Relaxed surfaces of TbDy (P-6m2)

Miller indices refer to the conventional cell with roughly a = 3.6 Å, c = 5.6 Å. A slab's termination, or an adsorbate's site, needn't be the most stable one. Unless it was free, the lattice is the bulk crystal's, which may come from another functional.

A (0001) slab (2 Dy and 2 Tb atoms), relaxed in RPBE with the first 2 atoms held:
4
Lattice="3.6861 0 0 -1.8431 3.1923 0 0 0 23.972" pbc="T T F"
Tb 0 0 6.512
Dy 1.843 1.064 9.304
Tb 0 0 12.238
Dy 1.843 1.064 15.03

A (0001) slab with N added as an adsorbate (6 Dy, 1 N and 6 Tb atoms), relaxed in RPBE with the first 6 atoms held:
13
Lattice="0 6.3846 0 -5.5292 3.1923 0 0 0 23.972" pbc="T T F"
Tb 0 0 6.512
Tb -1.843 3.192 6.512
Tb -3.686 6.385 6.512
Dy -1.843 1.064 9.304
Dy -3.686 4.256 9.304
Dy 0 4.256 9.304
Tb -1.843 3.192 12.177
Tb -3.686 6.385 12.177
Tb 0 0 12.299
Dy -1.839 1.062 15.065
Dy -3.691 4.254 15.065
Dy 0 4.261 15.065
N 0 0 15.377

A (0001) slab with N added as an adsorbate (6 Dy, 1 N and 6 Tb atoms), relaxed in RPBE with the first 6 atoms held:
13
Lattice="0 6.3846 0 -5.5292 3.1923 0 0 0 23.972" pbc="T T F"
Dy -1.843 1.064 6.508
Dy -3.686 4.256 6.508
Dy 0 4.256 6.508
Tb 0 0 9.304
Tb -1.843 3.192 9.304
Tb -3.686 6.385 9.304
Dy -3.686 4.256 12.17
Dy 0 4.256 12.17
Dy -1.843 1.064 12.334
Tb -5.512 3.183 15.056
Tb -1.843 3.212 15.056
Tb -3.703 6.375 15.056
N -1.843 1.064 15.27
